Relaxed crystal structures

TlHfTe2 (P-3m1), relaxed in r2SCAN:
{"group": "P-3m1", "cell": {"a": 3.995, "c": 8.894}, "sites": [["Tl", "1a", 0, 0, 0], ["Hf", "1b", 0, 0, 0.5], ["Te", "2d", "1/3", "2/3", 0.3032]]}

TlHfTe2 (R-3m), relaxed in r2SCAN:
{"group": "R-3m", "cell": {"a": 3.958, "c": 28.058}, "sites": [["Tl", "3a", 0, 0, 0], ["Hf", "3b", 0, 0, 0.5], ["Te", "6c", 0, 0, 0.2295]]}

RbHfTe2 (R-3m), no spin, relaxed in r2SCAN:
{"group": "R-3m", "cell": {"a": 4.175, "c": 25.875}, "sites": [["Rb", "3a", 0, 0, 0], ["Hf", "3b", 0, 0, 0.5], ["Te", "6c", 0, 0, 0.2311]]}

SrPd2Au4 (I4/mmm), relaxed in r2SCAN:
{"group": "I4/mmm", "cell": {"a": 7.03, "c": 5.434}, "sites": [["Sr", "2a", 0, 0, 0], ["Pd", "4d", 0, 0.5, 0.25], ["Au", "8h", 0.3023, 0.3023, 0]]}
